Relaxed structures: F-43m BP(110) on I4/mmm Ba2PbO4(110)

6 cells of BP(110) on 2 of Ba2PbO4(110), with [1-10] along [1-10]; the film is strained by −2.5% and −4.8% in the plane and +1.1% along its normal. The learned potential PET-MAD placed the film on the substrate, for up to three pairs of terminations. DFT then relaxed up to 6 Å on each side of the interface, with the rest of the substrate held and the rest of the film rigid, and the same atoms of each slab alone.

The interface (84 B, 24 Ba, 48 O, 84 P and 12 Pb atoms), relaxed in r2SCAN+rVV10:
252
Lattice="6.0957 0 0 0 13.2447 0 0 0 53.76" pbc="T T F"
O 1.032 0.002 6.684
O 4.08 6.624 6.684
Pb 5.917 6.62 7.708
Pb 2.869 13.242 7.708
O 3.252 2.075 7.769
O 0.204 4.543 7.761
O 0.204 8.698 7.769
O 3.252 11.165 7.761
Ba 6.04 1.981 7.876
Ba 2.993 4.64 7.876
Ba 2.993 8.604 7.876
Ba 6.041 11.262 7.876
O 1.633 6.62 9.158
O 4.681 13.243 9.158
O 4.775 6.62 9.524
O 1.727 13.243 9.524
O 6.065 2.16 10.798
O 3.016 4.461 10.798
Pb 3.057 6.621 10.816
O 3.018 8.782 10.798
O 6.064 11.083 10.798
Pb 0.009 13.243 10.816
Ba 3.094 1.901 10.87
Ba 0.05 4.72 10.87
Ba 0.046 8.524 10.87
Ba 3.098 11.342 10.87
O 1.524 0 12.382
O 4.572 0 12.382
O 1.524 6.622 12.382
O 4.572 6.622 12.382
Pb 3.048 0 13.906
Ba 0 1.917 13.906
O 3.048 2.161 13.906
O 0 4.462 13.906
Ba 3.048 4.705 13.906
Pb 0 6.622 13.906
Ba 3.048 8.54 13.906
O 0 8.783 13.906
O 3.048 11.084 13.906
Ba 0 11.327 13.906
O 1.524 0 15.43
O 4.572 0 15.43
O 1.524 6.622 15.43
O 4.572 6.622 15.43
Pb 0 0 16.954
Ba 3.048 1.917 16.954
O 0 2.161 16.954
O 3.048 4.462 16.954
Ba 0 4.705 16.954
Pb 3.048 6.622 16.954
Ba 0 8.54 16.954
O 3.048 8.783 16.954
O 0 11.084 16.954
Ba 3.048 11.327 16.954
O 1.524 0 18.478
O 4.572 0 18.478
O 1.524 6.622 18.478
O 4.572 6.622 18.478
O 3.174 11.018 19.702
Ba 6.084 11.297 19.791
Ba 6.085 1.91 19.896
O 6.025 4.462 19.933
Ba 3.04 4.728 20.018
Pb 6.083 6.624 20.011
Ba 3.023 8.51 20.013
O 0.048 8.784 20.003
Pb 3.059 13.098 20.055
O 3.05 2.005 20.161
O 1.464 6.54 21.605
O 4.582 6.774 21.609
O 1.578 12.693 21.604
O 4.598 12.864 21.651
O 0.235 2.174 22.51
O 3.233 4.41 22.593
O 2.759 8.94 22.581
Ba 5.987 4.653 22.806
Ba 0.077 8.668 22.804
Ba 2.985 2.041 22.859
Pb 0.067 0.118 23.082
Pb 3.026 6.604 23.208
Ba 3.133 11.159 23.263
O 5.828 11.024 24.459
O 5.954 6.608 24.551
O 4.217 0.606 24.787
B 5.942 7.244 25.708
B 5.874 11.63 25.701
P 1.395 3.973 25.768
P 4.432 3.999 25.803
P 1.454 8.635 25.807
P 4.344 8.627 25.793
P 1.301 12.879 25.836
P 4.367 12.867 25.989
B 2.897 7.431 26.071
B 2.917 3.031 26.307
B 5.957 3.04 26.301
B 2.805 11.932 26.338
B 1.366 5.055 27.517
B 4.432 5.065 27.528
P 2.897 6.18 27.502
P 5.947 6.221 27.463
B 4.407 9.472 27.546
P 5.918 10.628 27.502
B 1.392 0.591 27.588
P 2.905 1.72 27.63
P 5.963 1.713 27.619
B 1.341 9.469 27.555
P 2.868 10.592 27.649
B 4.433 0.611 27.653
B 5.937 7.243 29.141
B 5.949 2.847 29.212
B 2.898 2.851 29.217
P 1.372 3.985 29.161
P 4.426 3.983 29.162
B 2.888 7.25 29.161
P 1.358 8.381 29.161
P 4.416 8.382 29.155
B 5.941 11.651 29.172
P 1.369 12.778 29.21
P 4.421 12.776 29.233
B 2.891 11.659 29.261
B 1.367 0.63 30.811
B 4.422 0.631 30.82
P 2.894 1.759 30.816
P 5.944 1.763 30.816
B 1.369 5.046 30.795
B 4.419 5.043 30.796
P 2.894 6.176 30.79
P 5.94 6.179 30.784
B 1.367 9.439 30.799
B 4.419 9.439 30.796
P 2.893 10.564 30.833
P 5.942 10.573 30.797
B 2.893 2.831 32.422
B 5.941 2.831 32.422
P 1.37 3.965 32.422
P 4.418 3.965 32.422
B 2.893 7.246 32.422
B 5.941 7.246 32.422
P 1.37 8.38 32.422
P 4.418 8.38 32.422
B 2.893 11.661 32.422
B 5.941 11.661 32.422
P 1.37 12.795 32.422
P 4.418 12.795 32.422
B 1.369 0.624 34.04
B 4.417 0.624 34.04
P 2.894 1.758 34.04
P 5.942 1.758 34.04
B 1.369 5.038 34.04
B 4.417 5.038 34.04
P 2.894 6.173 34.04
P 5.942 6.173 34.04
B 1.369 9.453 34.04
B 4.417 9.453 34.04
P 2.894 10.588 34.04
P 5.942 10.588 34.04
B 2.893 2.831 35.659
B 5.941 2.831 35.659
P 1.37 3.965 35.659
P 4.418 3.965 35.659
B 2.893 7.246 35.659
B 5.941 7.246 35.659
P 1.37 8.38 35.659
P 4.418 8.38 35.659
B 2.893 11.661 35.659
B 5.941 11.661 35.659
P 1.37 12.795 35.659
P 4.418 12.795 35.659
B 1.369 0.624 37.278
B 4.417 0.624 37.278
P 2.894 1.758 37.278
P 5.942 1.758 37.278
B 1.369 5.038 37.278
B 4.417 5.038 37.278
P 2.894 6.173 37.278
P 5.942 6.173 37.278
B 1.369 9.453 37.278
B 4.417 9.453 37.278
P 2.894 10.588 37.278
P 5.942 10.588 37.278
B 2.893 2.831 38.896
B 5.941 2.831 38.896
P 1.37 3.965 38.896
P 4.418 3.965 38.896
B 2.893 7.246 38.896
B 5.941 7.246 38.896
P 1.37 8.38 38.896
P 4.418 8.38 38.896
B 2.893 11.661 38.896
B 5.941 11.661 38.896
P 1.37 12.795 38.896
P 4.418 12.795 38.896
B 1.369 0.624 40.515
B 4.417 0.624 40.515
P 2.894 1.758 40.515
P 5.942 1.758 40.515
B 1.369 5.038 40.515
B 4.417 5.038 40.515
P 2.894 6.173 40.515
P 5.942 6.173 40.515
B 1.369 9.453 40.515
B 4.417 9.453 40.515
P 2.894 10.588 40.515
P 5.942 10.588 40.515
B 2.893 2.831 42.134
B 5.941 2.831 42.134
P 1.37 3.965 42.133
P 4.418 3.965 42.133
B 2.893 7.246 42.134
B 5.941 7.246 42.134
P 1.37 8.38 42.133
P 4.418 8.38 42.133
B 2.893 11.661 42.134
B 5.941 11.661 42.134
P 1.37 12.795 42.133
P 4.418 12.795 42.133
B 1.372 0.625 43.736
B 4.42 0.625 43.736
B 1.372 5.04 43.736
B 4.42 5.04 43.736
B 1.372 9.455 43.736
B 4.42 9.455 43.736
P 2.896 1.763 43.76
P 5.944 1.763 43.76
P 2.896 6.178 43.76
P 5.944 6.178 43.76
P 2.896 10.593 43.76
P 5.944 10.593 43.76
B 2.895 2.834 45.401
B 5.943 2.834 45.401
P 1.372 3.959 45.366
P 4.419 3.959 45.366
B 2.895 7.249 45.401
B 5.943 7.249 45.401
P 1.372 8.374 45.366
P 4.419 8.374 45.366
B 2.895 11.664 45.401
B 5.943 11.664 45.401
P 1.372 12.789 45.366
P 4.419 12.789 45.366
B 1.368 0.901 46.672
B 4.416 0.901 46.672
B 1.368 5.316 46.672
B 4.416 5.316 46.672
B 1.368 9.73 46.672
B 4.416 9.73 46.672
P 2.892 1.858 47.183
P 5.94 1.858 47.183
P 2.892 6.273 47.183
P 5.94 6.273 47.183
P 2.892 10.688 47.183
P 5.94 10.688 47.183

The strained slab of F-43m BP(110) alone (84 B and 84 P atoms), relaxed in r2SCAN+rVV10:
168
Lattice="6.0957 0 0 0 13.2447 0 0 0 34.56" pbc="T T F"
P 1.383 4.217 6.552
P 4.431 4.218 6.551
P 1.383 8.633 6.551
P 4.431 8.632 6.551
P 1.383 13.047 6.552
P 4.431 13.047 6.552
B 2.907 3.253 7.076
B 5.955 3.253 7.075
B 2.907 7.667 7.074
B 5.955 7.667 7.074
B 2.907 12.082 7.075
B 5.955 12.082 7.075
B 1.383 0.76 8.358
B 4.431 0.761 8.358
P 2.907 1.885 8.379
P 5.955 1.884 8.379
B 1.383 5.177 8.358
B 4.431 5.176 8.358
P 2.907 6.3 8.379
P 5.954 6.3 8.379
B 1.383 9.591 8.357
B 4.43 9.59 8.357
P 2.907 10.714 8.379
P 5.954 10.714 8.379
B 2.906 2.966 10.015
B 5.954 2.966 10.015
P 1.382 4.098 9.986
P 4.43 4.098 9.986
B 2.905 7.381 10.015
B 5.954 7.381 10.015
P 1.382 8.514 9.986
P 4.43 8.513 9.986
B 2.906 11.795 10.015
B 5.954 11.795 10.015
P 1.382 12.928 9.986
P 4.43 12.928 9.986
B 1.382 0.754 11.615
B 4.43 0.754 11.614
P 2.906 1.884 11.621
P 5.953 1.885 11.621
B 1.382 5.169 11.614
B 4.429 5.168 11.614
P 2.906 6.299 11.621
P 5.953 6.299 11.621
B 1.382 9.584 11.614
B 4.429 9.583 11.614
P 2.906 10.714 11.621
P 5.953 10.714 11.621
B 2.905 2.96 13.233
B 5.952 2.96 13.233
P 1.381 4.094 13.233
P 4.429 4.094 13.233
B 2.905 7.375 13.233
B 5.952 7.375 13.233
P 1.381 8.509 13.233
P 4.429 8.509 13.233
B 2.905 11.79 13.233
B 5.952 11.79 13.233
P 1.381 12.924 13.233
P 4.429 12.924 13.233
B 1.381 0.752 14.852
B 4.428 0.752 14.852
P 2.905 1.887 14.852
P 5.953 1.887 14.852
B 1.381 5.167 14.852
B 4.428 5.167 14.852
P 2.905 6.302 14.852
P 5.953 6.302 14.852
B 1.381 9.582 14.852
B 4.428 9.582 14.852
P 2.905 10.716 14.852
P 5.953 10.716 14.852
B 2.905 2.96 16.471
B 5.952 2.96 16.471
P 1.381 4.094 16.471
P 4.429 4.094 16.471
B 2.905 7.375 16.471
B 5.952 7.375 16.471
P 1.381 8.509 16.471
P 4.429 8.509 16.471
B 2.905 11.79 16.471
B 5.952 11.79 16.471
P 1.381 12.924 16.471
P 4.429 12.924 16.471
B 1.381 0.752 18.09
B 4.428 0.752 18.09
P 2.905 1.887 18.089
P 5.953 1.887 18.089
B 1.381 5.167 18.09
B 4.428 5.167 18.09
P 2.905 6.302 18.089
P 5.953 6.302 18.089
B 1.381 9.582 18.09
B 4.428 9.582 18.09
P 2.905 10.716 18.089
P 5.953 10.716 18.089
B 2.905 2.96 19.708
B 5.952 2.96 19.708
P 1.381 4.094 19.708
P 4.429 4.094 19.708
B 2.905 7.375 19.708
B 5.952 7.375 19.708
P 1.381 8.509 19.708
P 4.429 8.509 19.708
B 2.905 11.79 19.708
B 5.952 11.79 19.708
P 1.381 12.924 19.708
P 4.429 12.924 19.708
B 1.381 0.752 21.327
B 4.428 0.752 21.327
P 2.905 1.887 21.327
P 5.953 1.887 21.327
B 1.381 5.167 21.327
B 4.428 5.167 21.327
P 2.905 6.302 21.327
P 5.953 6.302 21.327
B 1.381 9.582 21.327
B 4.428 9.582 21.327
P 2.905 10.716 21.327
P 5.953 10.716 21.327
B 2.905 2.96 22.945
B 5.952 2.96 22.945
P 1.381 4.094 22.945
P 4.429 4.094 22.945
B 2.905 7.375 22.945
B 5.952 7.375 22.945
P 1.381 8.509 22.945
P 4.429 8.509 22.945
B 2.905 11.79 22.945
B 5.952 11.79 22.945
P 1.381 12.924 22.945
P 4.429 12.924 22.945
B 1.384 0.754 24.548
B 4.431 0.754 24.548
B 1.384 5.169 24.548
B 4.431 5.169 24.548
B 1.384 9.584 24.548
B 4.431 9.584 24.548
P 2.908 1.892 24.572
P 5.956 1.892 24.572
P 2.908 6.307 24.572
P 5.956 6.307 24.572
P 2.908 10.722 24.572
P 5.956 10.722 24.572
B 2.907 2.963 26.212
B 5.955 2.963 26.212
P 1.383 4.088 26.178
P 4.431 4.088 26.178
B 2.907 7.378 26.212
B 5.955 7.378 26.212
P 1.383 8.503 26.178
P 4.431 8.503 26.178
B 2.907 11.793 26.212
B 5.955 11.793 26.212
P 1.383 12.918 26.178
P 4.431 12.918 26.178
B 1.379 1.03 27.483
B 4.427 1.03 27.483
B 1.379 5.445 27.483
B 4.427 5.445 27.483
B 1.379 9.86 27.483
B 4.427 9.86 27.483
P 2.904 1.987 27.995
P 5.952 1.987 27.995
P 2.904 6.402 27.995
P 5.952 6.402 27.995
P 2.904 10.817 27.995
P 5.952 10.817 27.995
